Relaxed surfaces of Sr3Ir8Ge7Si (Amm2)

Miller indices refer to the conventional cell with roughly a = 4.1 Å, b = 4.2 Å, c = 40.2 Å. A slab's termination, or an adsorbate's site, needn't be the most stable one. Unless it was free, the lattice is the bulk crystal's, which may come from another functional.

A (001) slab (7 Ge, 8 Ir, 1 Si and 3 Sr atoms), relaxed in r2SCAN with the first 9 atoms held:
19
Lattice="4.1349 0 0 0 4.2325 0 0 0 34.0163" pbc="T T F"
Ge 0 2.116 13.063
Ir 0 0 14.333
Ir 2.067 2.116 14.369
Ge 2.067 0 15.641
Sr 0 2.116 17.069
Ge 2.067 0 18.502
Ir 0 0 19.803
Ir 2.067 2.116 19.773
Ge 0 2.116 21.101
Ge 2.067 0 7.801
Ir 0 0 9.09
Ir 2.067 2.116 9.058
Ge 0 2.116 10.301
Sr 2.067 0 11.667
Sr 2.067 0 22.41
Si 0 2.116 23.838
Ir 0 0 24.92
Ir 2.067 2.116 24.948
Ge 2.067 0 26.237

A (001) slab (7 Ge, 8 Ir, 1 Si and 3 Sr atoms), relaxed in RPBE with the first 9 atoms held:
19
Lattice="4.2135 0 0 0 4.2497 0 0 0 34.3362" pbc="T T F"
Ge 2.107 0 6.496
Ir 0 0 7.811
Ir 2.107 2.125 7.798
Ge 0 2.125 9.053
Sr 2.107 0 10.447
Ge 0 2.125 11.886
Ir 0 0 13.192
Ir 2.107 2.125 13.204
Ge 2.107 0 14.512
Sr 0 2.125 15.98
Ge 2.107 0 17.454
Ir 0 0 18.774
Ir 2.107 2.125 18.763
Ge 0 2.125 20.102
Sr 2.107 0 21.435
Si 0 2.125 22.889
Ir 0 0 23.987
Ir 2.107 2.125 23.998
Ge 2.107 0 25.334

A (001) slab with H added as an adsorbate (28 Ge, 1 H, 32 Ir, 4 Si and 12 Sr atoms), relaxed in RPBE with the first 40 atoms held:
77
Lattice="0 8.4995 0 -8.427 -4.2497 0 0 0 34.3362" pbc="T T F"
Ge -6.32 0 6.483
Ge -2.107 0 6.483
Ge -6.32 4.25 6.483
Ge -2.107 4.25 6.483
Ir -6.32 -2.125 7.818
Ir -4.213 0 7.829
Ir 0 0 7.829
Ir -6.32 2.125 7.818
Ir -2.107 2.125 7.818
Ir -4.213 4.25 7.829
Ir 0 4.25 7.829
Ir -2.107 6.375 7.818
Si -4.213 -2.125 8.928
Si -4.213 2.125 8.928
Si 0 2.125 8.928
Si 0 6.375 8.928
Sr -6.32 0 10.377
Sr -2.107 0 10.377
Sr -6.32 4.25 10.377
Sr -2.107 4.25 10.377
Ge -4.213 -2.125 11.728
Ge -4.213 2.125 11.728
Ge 0 2.125 11.728
Ge 0 6.375 11.728
Ir -6.32 -2.125 13.071
Ir -4.213 0 13.061
Ir 0 0 13.061
Ir -6.32 2.125 13.071
Ir -2.107 2.125 13.071
Ir -4.213 4.25 13.061
Ir 0 4.25 13.061
Ir -2.107 6.375 13.071
Ge -6.32 0 14.375
Ge -2.107 0 14.375
Ge -6.32 4.25 14.375
Ge -2.107 4.25 14.375
Sr -4.213 -2.125 15.854
Sr -4.213 2.125 15.854
Sr 0 2.125 15.854
Sr 0 6.375 15.854
Ge -6.32 0 17.317
Ge -2.105 0 17.318
Ge -6.32 4.25 17.316
Ge -2.108 4.25 17.318
Ir -6.32 -2.125 18.632
Ir -4.212 0 18.639
Ir 0.001 0 18.647
Ir -6.32 2.125 18.632
Ir -2.107 2.125 18.632
Ir -4.214 4.25 18.647
Ir -0.001 4.25 18.639
Ir -2.107 6.375 18.632
Ge -8.426 -2.126 19.943
Ge -4.215 -2.126 19.943
Ge -8.426 2.126 19.943
Ge -4.215 2.126 19.943
Sr -6.32 0 21.366
Sr -2.115 0 21.385
Sr -6.32 4.25 21.403
Sr -2.098 4.25 21.385
Ge -8.412 -2.129 22.82
Ge -4.229 -2.129 22.82
Ge -8.412 2.129 22.82
Ge -4.229 2.129 22.82
Ir -6.32 -2.108 24.104
Ir -8.416 0 24.063
Ir -4.225 0 24.063
Ir -0.016 0 24.081
Ir -6.32 2.108 24.104
Ir -2.107 2.125 24.051
Ir -4.197 4.25 24.081
Ir -2.107 6.375 24.051
Ge -6.32 0 25.426
Ge -2.115 0 25.387
Ge -6.32 4.25 25.366
Ge -2.099 4.25 25.387
H -6.32 4.25 26.922

A (001) slab with H added as an adsorbate (28 Ge, 1 H, 32 Ir, 4 Si and 12 Sr atoms), relaxed in RPBE with the first 36 atoms held:
77
Lattice="0 8.4995 0 -8.427 -4.2497 0 0 0 34.3362" pbc="T T F"
Ge -6.32 0 6.496
Ge -2.107 0 6.496
Ge -6.32 4.25 6.496
Ge -2.107 4.25 6.496
Ir -6.32 -2.125 7.798
Ir -4.213 0 7.811
Ir 0 0 7.811
Ir -6.32 2.125 7.798
Ir -2.107 2.125 7.798
Ir -4.213 4.25 7.811
Ir 0 4.25 7.811
Ir -2.107 6.375 7.798
Ge -4.213 -2.125 9.053
Ge -4.213 2.125 9.053
Ge 0 2.125 9.053
Ge 0 6.375 9.053
Sr -6.32 0 10.447
Sr -2.107 0 10.447
Sr -6.32 4.25 10.447
Sr -2.107 4.25 10.447
Ge -4.213 -2.125 11.886
Ge -4.213 2.125 11.886
Ge 0 2.125 11.886
Ge 0 6.375 11.886
Ir -6.32 -2.125 13.204
Ir -4.213 0 13.192
Ir 0 0 13.192
Ir -6.32 2.125 13.204
Ir -2.107 2.125 13.204
Ir -4.213 4.25 13.192
Ir 0 4.25 13.192
Ir -2.107 6.375 13.204
Ge -6.32 0 14.512
Ge -2.107 0 14.512
Ge -6.32 4.25 14.512
Ge -2.107 4.25 14.512
Sr -4.211 -2.123 15.982
Sr -4.211 2.123 15.982
Sr -0.003 2.127 15.982
Sr -0.003 6.373 15.982
Ge -6.32 0 17.449
Ge -6.32 4.25 17.445
Ge -2.105 0 17.452
Ge -2.108 4.25 17.452
Ir -6.32 -2.126 18.759
Ir -4.213 0 18.767
Ir -6.32 2.126 18.759
Ir -2.107 2.125 18.761
Ir -8.425 4.25 18.772
Ir -4.215 4.25 18.772
Ir 0 4.25 18.767
Ir -2.107 6.375 18.761
Ge -8.425 -2.126 20.096
Ge -4.215 -2.126 20.096
Ge -8.425 2.126 20.096
Ge -4.215 2.126 20.096
Sr -6.32 0 21.431
Sr -2.113 0 21.441
Sr -2.101 4.25 21.441
Sr -6.32 4.25 21.459
Si -8.416 -2.128 22.924
Si -4.225 -2.128 22.924
Si -8.416 2.128 22.924
Si -4.225 2.128 22.924
Ir -8.422 0 24.013
Ir -4.218 0 24.013
Ir -0.01 0 24.038
Ir -2.107 2.125 24.011
Ir -4.204 4.25 24.038
Ir -2.107 6.375 24.011
Ir -6.32 -2.117 24.056
Ir -6.32 2.117 24.056
Ge -6.32 0 25.394
Ge -2.11 0 25.374
Ge -6.32 4.25 25.36
Ge -2.104 4.25 25.374
H -6.32 4.25 26.919

A (001) slab with H added as an adsorbate (28 Ge, 1 H, 32 Ir, 4 Si and 12 Sr atoms), relaxed in RPBE with the first 40 atoms held:
77
Lattice="0 8.4995 0 -8.427 -4.2497 0 0 0 34.3362" pbc="T T F"
Ge -6.32 0 6.483
Ge -2.107 0 6.483
Ge -6.32 4.25 6.483
Ge -2.107 4.25 6.483
Ir -6.32 -2.125 7.818
Ir -4.213 0 7.829
Ir 0 0 7.829
Ir -6.32 2.125 7.818
Ir -2.107 2.125 7.818
Ir -4.213 4.25 7.829
Ir 0 4.25 7.829
Ir -2.107 6.375 7.818
Si -4.213 -2.125 8.928
Si -4.213 2.125 8.928
Si 0 2.125 8.928
Si 0 6.375 8.928
Sr -6.32 0 10.377
Sr -2.107 0 10.377
Sr -6.32 4.25 10.377
Sr -2.107 4.25 10.377
Ge -4.213 -2.125 11.728
Ge -4.213 2.125 11.728
Ge 0 2.125 11.728
Ge 0 6.375 11.728
Ir -6.32 -2.125 13.071
Ir -4.213 0 13.061
Ir 0 0 13.061
Ir -6.32 2.125 13.071
Ir -2.107 2.125 13.071
Ir -4.213 4.25 13.061
Ir 0 4.25 13.061
Ir -2.107 6.375 13.071
Ge -6.32 0 14.375
Ge -2.107 0 14.375
Ge -6.32 4.25 14.375
Ge -2.107 4.25 14.375
Sr -4.213 -2.125 15.854
Sr -4.213 2.125 15.854
Sr 0 2.125 15.854
Sr 0 6.375 15.854
Ge -6.317 0 17.317
Ge -2.108 -0.001 17.317
Ge -6.319 4.25 17.319
Ge -2.109 4.251 17.311
Ir -6.318 -2.124 18.634
Ir -4.213 0 18.646
Ir -6.32 2.124 18.632
Ir -2.108 2.126 18.626
Ir -0.001 4.249 18.633
Ir -4.212 4.25 18.643
Ir -2.107 6.373 18.628
Ir -0.001 8.498 18.639
Ge -4.212 2.127 19.942
Ge 0 2.127 19.931
Ge -4.21 6.374 19.944
Ge -0.004 6.37 19.938
Sr -6.325 0.003 21.388
Sr -2.107 0.013 21.378
Sr -6.324 4.245 21.379
Sr -2.103 4.243 21.389
Ge -8.423 -2.129 22.785
Ge -4.207 -2.117 22.77
Ge -4.201 2.13 22.809
Ge -0.013 6.353 22.791
Ir -6.303 -2.121 24.04
Ir -4.194 0.006 24.048
Ir -6.335 2.111 24.049
Ir -4.239 4.253 24.035
Ir -2.109 6.392 24.043
Ir -0.007 8.485 24.034
Ir -2.086 2.135 24.143
Ir -0.002 4.229 24.138
H -0.741 2.883 25.073
Ge -6.279 0.001 25.39
Ge -2.102 -0.017 25.406
Ge -6.341 4.248 25.358
Ge -2.245 4.388 25.487

A (001) slab with CO added as an adsorbate (1 C, 28 Ge, 32 Ir, 1 O, 4 Si and 12 Sr atoms), relaxed in RPBE with the first 40 atoms held:
78
Lattice="0 8.4995 0 -8.427 -4.2497 0 0 0 34.3362" pbc="T T F"
Ge -6.32 0 6.483
Ge -2.107 0 6.483
Ge -6.32 4.25 6.483
Ge -2.107 4.25 6.483
Ir -6.32 -2.125 7.818
Ir -4.213 0 7.829
Ir 0 0 7.829
Ir -6.32 2.125 7.818
Ir -2.107 2.125 7.818
Ir -4.213 4.25 7.829
Ir 0 4.25 7.829
Ir -2.107 6.375 7.818
Si -4.213 -2.125 8.928
Si -4.213 2.125 8.928
Si 0 2.125 8.928
Si 0 6.375 8.928
Sr -6.32 0 10.377
Sr -2.107 0 10.377
Sr -6.32 4.25 10.377
Sr -2.107 4.25 10.377
Ge -4.213 -2.125 11.728
Ge -4.213 2.125 11.728
Ge 0 2.125 11.728
Ge 0 6.375 11.728
Ir -6.32 -2.125 13.071
Ir -4.213 0 13.061
Ir 0 0 13.061
Ir -6.32 2.125 13.071
Ir -2.107 2.125 13.071
Ir -4.213 4.25 13.061
Ir 0 4.25 13.061
Ir -2.107 6.375 13.071
Ge -6.32 0 14.375
Ge -2.107 0 14.375
Ge -6.32 4.25 14.375
Ge -2.107 4.25 14.375
Sr -4.213 -2.125 15.854
Sr -4.213 2.125 15.854
Sr 0 2.125 15.854
Sr 0 6.375 15.854
Ge -6.32 0 17.324
Ge -2.107 0 17.324
Ge -6.32 4.25 17.324
Ge -2.107 4.25 17.324
Ir -6.32 -2.125 18.637
Ir -4.214 0 18.648
Ir 0 0 18.648
Ir -6.32 2.125 18.637
Ir -2.107 2.125 18.637
Ir -4.213 4.25 18.648
Ir 0 4.25 18.648
Ir -2.107 6.375 18.637
Ge -4.214 -2.125 19.949
Ge -4.213 2.125 19.949
Ge 0 2.125 19.949
Ge 0 6.375 19.949
Sr -6.321 0 21.382
Sr -2.107 0 21.382
Sr -6.32 4.25 21.382
Sr -2.107 4.25 21.382
Ge -4.214 -2.125 22.783
Ge -4.214 2.125 22.783
Ge 0 2.125 22.783
Ge 0 6.375 22.784
Ir -6.32 -2.125 24.035
Ir -4.214 0 24.03
Ir 0 0 24.03
Ir -6.32 2.125 24.035
Ir -2.107 2.125 24.035
Ir -4.214 4.25 24.03
Ir 0 4.25 24.03
Ir -2.107 6.375 24.035
Ge -6.32 0 25.35
Ge -2.107 0 25.35
Ge -6.32 4.25 25.351
Ge -2.107 4.25 25.351
C -0.199 2.299 30.247
O -1.219 2.804 30.181

A (001) slab with CO added as an adsorbate (1 C, 28 Ge, 32 Ir, 1 O, 4 Si and 12 Sr atoms), relaxed in RPBE with the first 40 atoms held:
78
Lattice="0 8.4995 0 -8.427 -4.2497 0 0 0 34.3362" pbc="T T F"
Ge -6.32 0 6.483
Ge -2.107 0 6.483
Ge -6.32 4.25 6.483
Ge -2.107 4.25 6.483
Ir -6.32 -2.125 7.818
Ir -4.213 0 7.829
Ir 0 0 7.829
Ir -6.32 2.125 7.818
Ir -2.107 2.125 7.818
Ir -4.213 4.25 7.829
Ir 0 4.25 7.829
Ir -2.107 6.375 7.818
Si -4.213 -2.125 8.928
Si -4.213 2.125 8.928
Si 0 2.125 8.928
Si 0 6.375 8.928
Sr -6.32 0 10.377
Sr -2.107 0 10.377
Sr -6.32 4.25 10.377
Sr -2.107 4.25 10.377
Ge -4.213 -2.125 11.728
Ge -4.213 2.125 11.728
Ge 0 2.125 11.728
Ge 0 6.375 11.728
Ir -6.32 -2.125 13.071
Ir -4.213 0 13.061
Ir 0 0 13.061
Ir -6.32 2.125 13.071
Ir -2.107 2.125 13.071
Ir -4.213 4.25 13.061
Ir 0 4.25 13.061
Ir -2.107 6.375 13.071
Ge -6.32 0 14.375
Ge -2.107 0 14.375
Ge -6.32 4.25 14.375
Ge -2.107 4.25 14.375
Sr -4.213 -2.125 15.854
Sr -4.213 2.125 15.854
Sr 0 2.125 15.854
Sr 0 6.375 15.854
Ge -6.322 0 17.319
Ge -2.107 0.004 17.323
Ge -6.322 4.249 17.319
Ge -2.107 4.246 17.323
Ir -6.318 -2.125 18.627
Ir -4.215 -0.001 18.644
Ir -6.324 2.125 18.628
Ir -2.108 2.125 18.647
Ir -4.215 4.251 18.644
Ir -0.001 4.252 18.647
Ir -2.107 6.375 18.623
Ir -0.001 8.497 18.647
Ge -8.423 -2.125 19.941
Ge -4.214 -2.125 19.948
Ge -4.22 2.125 19.941
Ge -0.001 6.375 19.953
Sr -6.321 0 21.394
Sr -2.108 -0.041 21.387
Sr -6.321 4.25 21.394
Sr -2.108 4.291 21.387
Ge -8.386 -2.125 22.733
Ge -4.258 2.125 22.729
Ge -4.123 6.375 22.91
Ge -0.105 6.375 22.91
Ir -2.106 2.125 23.875
Ir -6.308 -2.125 24.051
Ir -4.204 0.044 24.069
Ir -0.008 0.034 24.075
Ir -6.338 2.125 24.051
Ir -4.204 4.205 24.069
Ir -0.008 4.215 24.075
Ir -2.131 6.375 24.499
Ge -6.318 0.001 25.366
Ge -6.318 4.249 25.366
Ge -2.088 0.301 25.475
Ge -2.088 3.949 25.475
C -2.41 6.375 26.37
O -2.606 6.375 27.522

A (001) slab (28 Ge, 32 Ir, 4 Si and 12 Sr atoms), relaxed in RPBE with the first 40 atoms held:
76
Lattice="0 8.4995 0 -8.427 -4.2497 0 0 0 34.3362" pbc="T T F"
Ge -6.32 0 6.483
Ge -2.107 0 6.483
Ge -6.32 4.25 6.483
Ge -2.107 4.25 6.483
Ir -6.32 -2.125 7.818
Ir -4.213 0 7.829
Ir 0 0 7.829
Ir -6.32 2.125 7.818
Ir -2.107 2.125 7.818
Ir -4.213 4.25 7.829
Ir 0 4.25 7.829
Ir -2.107 6.375 7.818
Si -4.213 -2.125 8.928
Si -4.213 2.125 8.928
Si 0 2.125 8.928
Si 0 6.375 8.928
Sr -6.32 0 10.377
Sr -2.107 0 10.377
Sr -6.32 4.25 10.377
Sr -2.107 4.25 10.377
Ge -4.213 -2.125 11.728
Ge -4.213 2.125 11.728
Ge 0 2.125 11.728
Ge 0 6.375 11.728
Ir -6.32 -2.125 13.071
Ir -4.213 0 13.061
Ir 0 0 13.061
Ir -6.32 2.125 13.071
Ir -2.107 2.125 13.071
Ir -4.213 4.25 13.061
Ir 0 4.25 13.061
Ir -2.107 6.375 13.071
Ge -6.32 0 14.375
Ge -2.107 0 14.375
Ge -6.32 4.25 14.375
Ge -2.107 4.25 14.375
Sr -4.213 -2.125 15.854
Sr -4.213 2.125 15.854
Sr 0 2.125 15.854
Sr 0 6.375 15.854
Ge -6.32 0 17.322
Ge -2.107 0 17.32
Ge -6.32 4.25 17.322
Ge -2.107 4.25 17.32
Ir -6.321 -2.125 18.636
Ir -4.214 0 18.645
Ir 0 0 18.645
Ir -6.32 2.125 18.636
Ir -2.107 2.125 18.633
Ir -4.214 4.25 18.645
Ir 0 4.25 18.645
Ir -2.107 6.375 18.633
Ge -4.213 -2.125 19.946
Ge -4.212 2.125 19.945
Ge -0.002 2.125 19.945
Ge -0.002 6.375 19.945
Sr -6.322 0 21.38
Sr -2.108 0.001 21.377
Sr -6.322 4.25 21.38
Sr -2.108 4.248 21.377
Ge -4.216 -2.125 22.78
Ge -4.214 2.125 22.78
Ge -0.005 2.125 22.78
Ge -0.003 6.375 22.78
Ir -6.323 -2.125 24.028
Ir -4.217 0 24.023
Ir -0.002 0 24.023
Ir -6.322 2.125 24.028
Ir -2.109 2.125 24.032
Ir -4.217 4.25 24.023
Ir -0.002 4.25 24.023
Ir -2.109 6.375 24.029
Ge -6.323 0 25.344
Ge -2.11 -0.003 25.346
Ge -6.323 4.25 25.344
Ge -2.11 4.253 25.346
